Relaxed structures from a DFT study of one Pd atom on free-standing monolayer 1H-MoS2 with Nb in place of one Mo

They can include metastable forms and reference structures, such as a clean host or a free molecule. Learned potentials proposed many of the starting structures, and made any amorphous part.

A slab (Mo26NbPdS54, net moment 1 μB), relaxed in r2SCAN+rVV10:
82
Lattice="14.2758 8.2421 0 -14.2758 8.2421 0 0 0 17" pbc="T T F"
S -3.167 1.828 6.3
S 3.165 1.828 6.301
S -0.001 1.865 6.324
S -7.922 4.574 6.269
S -4.754 4.574 6.273
S -1.591 4.598 6.28
S 1.589 4.597 6.28
S 4.752 4.574 6.274
S 7.92 4.573 6.269
S -12.662 7.31 6.325
S -9.501 7.32 6.281
S -6.339 7.321 6.266
S -3.172 7.335 6.265
S -0.001 7.338 6.269
S 3.17 7.335 6.265
S 6.337 7.321 6.265
S 9.499 7.32 6.28
S 12.659 7.309 6.324
S -7.939 10.071 6.274
S -4.768 10.071 6.266
S -1.586 10.081 6.274
S 1.584 10.081 6.274
S 4.766 10.071 6.265
S 7.937 10.071 6.274
S -3.188 12.809 6.28
S -0.001 12.829 6.3
S 3.186 12.809 6.281
Mo -4.759 2.747 7.838
Mo 4.757 2.747 7.839
Mo -9.498 5.483 7.834
Mo -6.339 5.492 7.826
Mo -3.177 5.513 7.829
Mo -0.001 5.518 7.834
Mo 3.175 5.513 7.829
Mo 6.336 5.492 7.826
Mo 9.496 5.483 7.834
Mo -7.914 8.236 7.829
Mo -4.76 8.242 7.822
Mo 4.758 8.242 7.822
Mo 7.912 8.236 7.829
Mo -1.588 8.25 7.826
Mo 1.586 8.25 7.826
Mo -6.352 10.985 7.826
Mo -3.187 10.977 7.829
Mo -0.001 10.99 7.839
Mo 3.185 10.977 7.829
Mo 6.35 10.985 7.826
Nb -0.001 0 7.916
Mo -1.601 2.792 7.858
Mo 1.599 2.792 7.859
Mo -11.06 8.232 7.859
Mo 11.057 8.232 7.858
Mo -1.619 13.703 7.858
Mo 1.617 13.703 7.859
S -3.184 1.837 9.401
S 3.181 1.837 9.401
S -0.002 1.971 9.445
S -7.915 4.569 9.386
S -4.758 4.586 9.387
S -1.599 4.631 9.397
S 1.597 4.631 9.398
S 4.756 4.586 9.387
S 7.913 4.569 9.387
S -12.57 7.256 9.445
S -9.468 7.31 9.398
S -6.332 7.321 9.384
S -3.176 7.341 9.384
S -0.001 7.346 9.386
S 3.174 7.341 9.384
S 6.33 7.321 9.384
S 9.466 7.311 9.397
S 12.567 7.257 9.445
S -7.927 10.069 9.388
S -4.771 10.065 9.384
S -1.594 10.072 9.387
S 1.592 10.072 9.387
S 4.769 10.065 9.384
S 7.925 10.069 9.387
S -3.212 12.786 9.398
S -0.001 12.81 9.401
S 3.21 12.785 9.398
Pd -0.001 0 10.735

A slab (Mo26NbPdS54, net moment 1 μB), relaxed in r2SCAN+rVV10:
82
Lattice="14.2758 8.2421 0 -14.2758 8.2421 0 0 0 17" pbc="T T F"
S -0.018 1.878 6.334
S -4.75 4.569 6.294
S -1.589 4.573 6.347
S 1.584 4.588 6.293
S 4.75 4.574 6.272
S -9.502 7.314 6.268
S -6.34 7.311 6.269
S -3.174 7.325 6.276
S -0.001 7.328 6.277
S 3.171 7.323 6.269
S 6.34 7.317 6.266
S 9.501 7.315 6.28
S 12.646 7.302 6.28
S -11.107 10.068 6.29
S -7.935 10.063 6.265
S -4.766 10.065 6.261
S -1.589 10.07 6.266
S 1.587 10.072 6.263
S 4.766 10.063 6.262
S 7.937 10.066 6.282
S -6.356 12.81 6.263
S -3.184 12.806 6.269
S -0.004 12.817 6.273
S 3.187 12.803 6.262
S 6.357 12.81 6.27
S 1.625 15.539 6.265
S -3.153 1.832 6.357
Mo -6.343 5.487 7.837
Mo 3.176 5.502 7.837
Mo 6.338 5.485 7.824
Mo -11.072 8.227 7.835
Mo -7.921 8.231 7.823
Mo -4.763 8.243 7.825
Mo -1.588 8.249 7.831
Mo 1.589 8.25 7.825
Mo 4.758 8.237 7.823
Mo 7.914 8.228 7.833
Mo -9.511 10.982 7.828
Mo -6.351 10.979 7.819
Mo -3.184 10.977 7.822
Mo -0.001 10.985 7.822
Mo 3.182 10.977 7.818
Mo 6.343 10.979 7.827
Mo -4.775 13.716 7.827
Mo -1.603 13.709 7.836
Mo 1.605 13.704 7.825
Mo 4.77 13.722 7.823
Mo -1.585 2.77 7.928
Mo 1.61 2.769 7.863
Mo -3.187 5.521 7.855
Mo 0.009 5.523 7.858
Mo 11.061 8.211 7.864
Mo 9.5 10.982 7.859
Nb 0.011 16.443 7.858
S 0.085 1.812 9.439
S -4.768 4.583 9.406
S 1.602 4.606 9.407
S 4.762 4.573 9.386
S -9.491 7.307 9.384
S -6.343 7.323 9.385
S 3.175 7.337 9.385
S 6.33 7.313 9.385
S 9.471 7.285 9.398
S -3.184 7.361 9.396
S 0.009 7.365 9.396
S -11.07 10.057 9.392
S -7.925 10.063 9.38
S -4.769 10.07 9.38
S -1.59 10.079 9.381
S 1.591 10.078 9.378
S 4.757 10.064 9.381
S 7.901 10.057 9.397
S -6.359 12.803 9.38
S -3.192 12.794 9.384
S 0.004 12.806 9.38
S 3.19 12.796 9.38
S 6.345 12.809 9.386
S -1.633 15.519 9.42
S 1.651 15.51 9.409
S -1.592 4.718 9.454
S 11.001 10.005 9.453
Pd -1.584 2.752 10.739

A slab (Mo26NbPdS54, net moment 1 μB), relaxed in r2SCAN+rVV10:
82
Lattice="14.2758 8.2421 0 -14.2758 8.2421 0 0 0 17" pbc="T T F"
S 3.164 1.832 6.272
S -0.007 1.882 6.265
S -7.929 4.577 6.262
S -4.76 4.583 6.264
S -1.596 4.599 6.267
S 1.581 4.602 6.261
S 4.747 4.582 6.262
S 7.917 4.579 6.275
S -9.512 7.326 6.268
S -6.347 7.326 6.26
S -3.175 7.339 6.268
S -0.01 7.344 6.269
S 3.164 7.34 6.261
S 6.335 7.329 6.268
S 9.497 7.322 6.292
S -7.939 10.075 6.265
S -4.77 10.074 6.274
S -1.595 10.087 6.292
S 1.576 10.085 6.28
S 4.756 10.076 6.265
S 7.927 10.071 6.271
S 11.097 10.075 6.29
S -3.179 12.823 6.345
S 3.177 12.815 6.279
S -1.631 15.532 6.333
S 1.616 15.545 6.278
S -0.023 12.839 6.355
Mo -4.768 2.758 7.828
Mo -1.601 2.784 7.835
Mo 1.592 2.782 7.825
Mo 4.75 2.751 7.82
Mo -9.504 5.493 7.825
Mo -6.346 5.496 7.818
Mo -3.181 5.51 7.822
Mo -0.006 5.514 7.822
Mo 3.166 5.511 7.817
Mo 6.324 5.496 7.824
Mo -11.084 8.244 7.835
Mo -7.928 8.24 7.82
Mo -4.77 8.239 7.824
Mo -1.594 8.249 7.835
Mo 1.583 8.247 7.826
Mo 4.75 8.246 7.822
Mo 7.909 8.244 7.836
Mo -6.363 10.986 7.829
Mo 3.18 10.984 7.832
Mo 6.343 10.99 7.823
Nb 0.019 0.031 7.857
Mo 9.475 5.49 7.856
Mo 11.059 8.253 7.862
Mo -3.201 10.966 7.854
Mo 0.001 10.98 7.858
Mo -1.62 13.728 7.926
Mo 1.621 13.718 7.862
S 3.17 1.844 9.379
S -3.188 1.87 9.391
S 0.004 1.918 9.408
S -7.921 4.578 9.379
S -4.765 4.591 9.379
S -1.596 4.613 9.383
S 1.586 4.609 9.379
S 4.74 4.583 9.377
S 7.88 4.569 9.395
S -12.636 7.313 9.419
S -9.497 7.325 9.383
S -6.35 7.321 9.379
S -3.184 7.331 9.384
S -0.003 7.334 9.384
S 3.168 7.332 9.38
S 6.321 7.325 9.384
S 9.472 7.328 9.406
S 12.651 7.409 9.438
S -4.796 10.049 9.395
S -7.947 10.07 9.38
S -1.598 10.065 9.405
S 1.602 10.058 9.395
S 4.764 10.07 9.383
S 7.92 10.081 9.385
S 3.218 12.804 9.397
S -3.303 12.748 9.453
S 0.098 12.769 9.452
Pd -1.605 13.737 10.74
